Relaxed surfaces of AgInCdSe3 (Cc)

Miller indices refer to the conventional cell with roughly a = 7.4 Å, b = 12.9 Å, c = 7.4 Å, beta = 109.5°. A slab's termination, or an adsorbate's site, needn't be the most stable one. Unless it was free, the lattice is the bulk crystal's, which may come from another functional.

A (010) slab (4 Ag, 4 Cd, 4 In and 12 Se atoms), relaxed in r2SCAN+rVV10 with the first 8 atoms held:
24
Lattice="7.3673 0 0 -2.311 7.0003 0 0 0 25.3157" pbc="T T F"
Se 0.079 2.583 11.552
Ag 2.588 3.524 11.627
Se 2.558 6.14 11.595
In 4.975 6.95 11.585
Se -1.105 6.157 13.689
Cd 3.71 0.021 13.761
Se 3.734 2.657 13.829
Cd -1.13 3.521 13.757
Se 2.492 6.031 6.782
Se -0.044 2.662 7.323
Cd 6.849 0.127 7.815
Cd 2.291 3.773 7.941
Ag 1.696 6.706 9.146
In 6.076 3.433 9.442
Se 3.741 2.395 9.546
Se -1.049 6.071 9.493
Se 0.089 2.455 15.817
In 2.437 3.475 15.944
Se 2.641 6.113 15.974
Ag -1.971 6.744 16.156
Ag 5.966 3.871 17.351
In 3.145 0.186 17.531
Se 3.675 2.639 18.064
Se -1.169 6.11 18.542

A (010) slab (4 Ag, 4 Cd, 4 In and 12 Se atoms), relaxed in r2SCAN+rVV10:
24
Lattice="7.3673 0 0 -2.311 7.0003 0 0 0 25.3025" pbc="T T F"
Se 3.73 2.591 6.973
Se -1.098 6.142 7.09
In 3.387 0.225 7.775
Ag 5.885 3.696 7.883
Cd 2.717 3.448 9.238
Cd -2.251 6.949 9.3
Se 2.627 6.086 9.445
Se 0.192 2.584 9.53
Se 3.794 2.624 11.502
In 6.231 3.378 11.614
Se -1.031 6.023 11.554
Ag 3.759 0.015 11.66
Ag 2.603 3.515 13.642
Se 0.125 2.523 13.749
In 5.076 6.878 13.689
Se 2.638 6.124 13.8
Se -0.964 6.084 15.772
Se 3.782 2.586 15.858
Cd -1.095 3.448 16.003
Cd 1.561 6.948 16.065
Ag 7.041 0.196 17.419
In 2.231 3.725 17.528
Se 0.057 2.642 18.212
Se 2.575 6.092 18.329

A (110) slab (8 Ag, 8 Cd, 8 In and 24 Se atoms), relaxed in r2SCAN+rVV10 with the first 18 atoms held:
48
Lattice="7.4615 0 0 -2.2818 14.5662 0 0 0 26.7163" pbc="T T F"
In 6.614 1.059 11.176
In 5.473 8.342 11.176
Se 5.366 5.844 12.021
Se 4.225 13.127 12.021
Cd 0.418 4.953 12.317
Cd -0.723 12.236 12.317
Se 0.347 2.416 13.032
Se -0.794 9.699 13.032
Ag 2.827 1.607 13.358
Ag 1.687 8.891 13.358
Se 1.729 6.373 14.07
Se 0.588 13.657 14.07
Ag 4.192 5.552 14.414
Ag 3.051 12.835 14.414
Se 4.179 3.026 15.096
Se 3.038 10.309 15.096
Cd 6.635 2.196 15.397
Cd 5.494 9.479 15.397
Se 5.128 4.412 7.576
Se 3.915 11.616 7.677
Ag 4.853 13.822 8.222
Ag -0.113 4.469 8.644
Ag -1.263 11.081 8.763
Se -0.876 8.485 8.879
Se 0.424 1.5 8.956
Cd 1.379 7.799 9.844
Cd 2.627 0.552 9.897
In 4.382 4.537 9.914
Se 0.551 12.525 9.984
Se 1.812 5.25 10.065
In 3.065 11.759 10.057
Se 4.24 2.113 11.141
Se 3.039 9.331 11.125
Se 5.622 6.972 16.154
Se 4.423 14.223 16.182
In 0.587 6.006 16.342
In -0.555 13.493 16.339
Se -0.429 10.93 17.024
Se 0.498 3.579 17.256
In 3.039 2.808 17.404
In 2.032 9.86 17.411
Cd 4.046 6.091 18.026
Cd 2.751 13.511 18.029
Se 1.749 7.431 18.25
Se 2.801 0.267 18.266
Ag 5.068 11.02 18.508
Se 4.261 3.943 19.293
Se 2.811 11.32 19.427

A (13-3) slab (10 Ag, 10 Cd, 10 In and 30 Se atoms), relaxed in r2SCAN+rVV10 with the first 12 atoms held:
60
Lattice="12.8152 0 0 4.2512 12.2239 0 0 0 23.0702" pbc="T T F"
Se 6.926 3.819 11.516
Se 11.18 3.886 11.542
Ag 4.845 5.408 11.547
Cd 13.376 5.369 11.524
Se 6.969 9.899 11.473
Se 11.188 9.929 11.515
In 13.277 11.389 11.547
Ag 4.866 11.476 11.517
Cd 9.092 11.484 11.526
Se 2.719 3.775 11.554
In 9.005 5.292 11.558
Se 15.479 9.949 11.598
Se 11.289 9.932 6.731
Se 11.259 3.886 6.816
Se 7.076 3.59 6.972
Se 6.935 9.754 7.215
Se 15.503 9.907 7.211
Se 2.706 3.734 7.313
Cd 9.07 4.946 7.769
In 13.318 4.896 7.846
Ag 9.184 10.892 7.841
In 13.271 11.011 7.767
Ag 5.062 4.828 7.901
Cd 4.899 11.107 8.016
Ag 11.205 2.7 9.149
Ag 11.178 8.89 9.095
Cd 6.946 2.392 9.254
In 6.921 8.342 9.348
Se 4.821 0.788 9.381
Se 9.171 0.755 9.441
In 2.661 2.205 9.412
Se 4.799 6.897 9.406
Se 13.207 6.936 9.377
Cd 15.467 8.368 9.378
Se 0.417 0.957 9.498
Se 9.176 6.942 9.484
Se 8.983 0.8 13.578
Se 13.211 6.945 13.628
Se 4.72 6.997 13.632
Se 0.485 0.738 13.676
Se 4.838 0.884 13.667
In 2.519 2.264 13.742
Cd 11.212 2.302 13.726
Se 9.079 6.871 13.671
Cd 6.882 8.498 13.718
In 15.328 8.386 13.777
Ag 6.994 2.647 13.88
Ag 11.221 8.714 13.9
Ag 13.261 4.852 15.143
Cd 4.728 4.948 15.188
Ag 4.79 10.898 15.216
In 8.953 4.833 15.269
In 9.058 11.082 15.262
Cd 13.296 11.05 15.264
Se 2.627 3.641 15.884
Se 15.407 9.749 15.941
Se 11.078 3.693 15.961
Se 7.007 9.82 15.979
Se 6.841 3.837 16.206
Se 11.122 9.984 16.19

A (101) slab (10 Ag, 10 Cd, 10 In and 30 Se atoms), relaxed in r2SCAN+rVV10 with the first 12 atoms held:
60
Lattice="11.9446 0 0 0 12.9777 0 0 0 23.179" pbc="T T F"
In 6.011 7.559 11.518
In 0.039 11.907 11.518
Se 10.41 1.038 11.587
Se 4.511 1.08 11.604
Cd 5.967 3.246 11.639
Cd 11.939 3.243 11.639
Se 10.483 5.408 11.604
Se 4.438 5.451 11.587
Se 4.504 9.663 11.63
Se 10.477 9.803 11.63
Ag 11.913 7.601 11.661
Ag 5.941 11.865 11.661
Se 4.465 1.117 6.861
Se 10.437 5.371 6.861
Se 10.318 9.606 7.142
Se 4.345 9.861 7.142
Se 10.334 1.086 7.213
Se 4.362 5.403 7.213
Cd 5.589 3.207 7.87
Cd 11.562 3.282 7.87
In 11.425 7.461 7.856
Ag 5.466 7.672 7.921
Ag 11.438 11.794 7.921
In 5.452 12.006 7.856
Ag 3.334 1.022 9.236
Ag 9.307 5.466 9.236
In 8.964 1.121 9.353
In 2.992 5.368 9.353
Cd 8.988 9.699 9.415
Cd 3.016 9.767 9.415
Se 1.616 3.166 9.513
Se 7.589 3.323 9.513
Se 1.489 7.529 9.472
Se 7.544 7.504 9.465
Se 7.461 11.938 9.472
Se 1.572 11.963 9.465
In 2.922 1.112 13.642
In 8.894 5.376 13.642
Se 7.585 3.15 13.733
Se 1.612 3.339 13.733
Se 1.715 7.435 13.663
Se 7.397 7.537 13.743
Se 1.424 11.929 13.743
Se 7.687 12.031 13.663
Cd 2.993 9.711 13.869
Cd 8.965 9.755 13.869
Ag 9.448 1.084 14.144
Ag 3.476 5.404 14.144
In 11.616 7.603 15.105
In 5.644 11.864 15.105
Cd 11.573 3.031 15.392
Cd 5.601 3.458 15.392
Ag 5.328 7.426 15.449
Ag 11.3 12.04 15.449
Se 4.397 1.043 15.801
Se 10.369 5.446 15.801
Se 10.447 9.627 16.022
Se 4.475 9.839 16.022
Se 10.367 1.163 16.531
Se 4.395 5.326 16.531

A (111) slab (6 Ag, 6 Cd, 6 In and 18 Se atoms), relaxed in r2SCAN+rVV10 with the first 14 atoms held:
36
Lattice="7.4615 0 0 2.6835 10.9474 0 0 0 26.6606" pbc="T T F"
Se 4.779 3.668 11.267
Se 2.329 9.195 11.297
Cd 2.265 4.239 12.012
Cd 7.335 9.711 12.013
Se 0.954 2.078 12.663
Se 6.014 7.467 12.66
In 3.531 8.1 13.26
Ag 5.953 2.564 13.409
Se 2.337 5.934 14.031
Se 4.604 0.408 14.075
In 2.139 0.976 14.633
Ag 7.318 6.419 14.756
Se 5.966 4.269 15.394
Se 3.639 9.69 15.364
Se 3.432 3.364 7.212
Se 6.972 1.146 8.247
Cd 1.228 3.029 8.407
Se 4.843 6.798 8.375
In 4.777 2.228 8.98
Cd 5.368 9.115 9.056
Ag 2.681 7.132 9.753
Se 8.385 5.236 9.919
Se 3.375 0.243 10.203
Ag 0.639 0.65 10.51
In 5.953 5.858 10.55
Cd 3.585 4.925 16.183
Cd 8.622 10.439 16.187
Se 2.039 2.686 16.609
Se 7.241 8.238 16.718
Ag 4.691 7.946 17.055
In 6.971 3.17 17.522
Ag 3.969 1.677 17.784
In 8.411 6.508 18.15
Se 6.216 0.864 18.397
Se 3.448 6.246 18.444
Se 7.026 4.85 19.432
